Relaxed surfaces of BaTi3N4 (P4/nmm)

Miller indices refer to the conventional cell with roughly a = 4.1 Å, c = 12.3 Å. A slab's termination, or an adsorbate's site, needn't be the most stable one. Unless it was free, the lattice is the bulk crystal's, which may come from another functional.

A (001) slab (2 Ba, 8 N and 6 Ti atoms), relaxed in r2SCAN:
16
Lattice="4.102 0 0 0 4.102 0 0 0 25.6922" pbc="T T F"
Ba 1.025 1.025 7.706
N 3.076 3.076 8.204
Ti 3.076 3.076 10.004
N 3.076 1.025 10.6
N 1.025 3.076 10.6
Ti 1.025 1.025 10.84
N 1.025 1.025 12.81
Ti 3.076 1.025 12.846
Ti 1.025 3.076 12.846
N 3.076 3.076 12.882
Ti 3.076 3.076 14.852
N 3.076 1.025 15.092
N 1.025 3.076 15.092
Ti 1.025 1.025 15.688
N 1.025 1.025 17.488
Ba 3.076 3.076 17.987
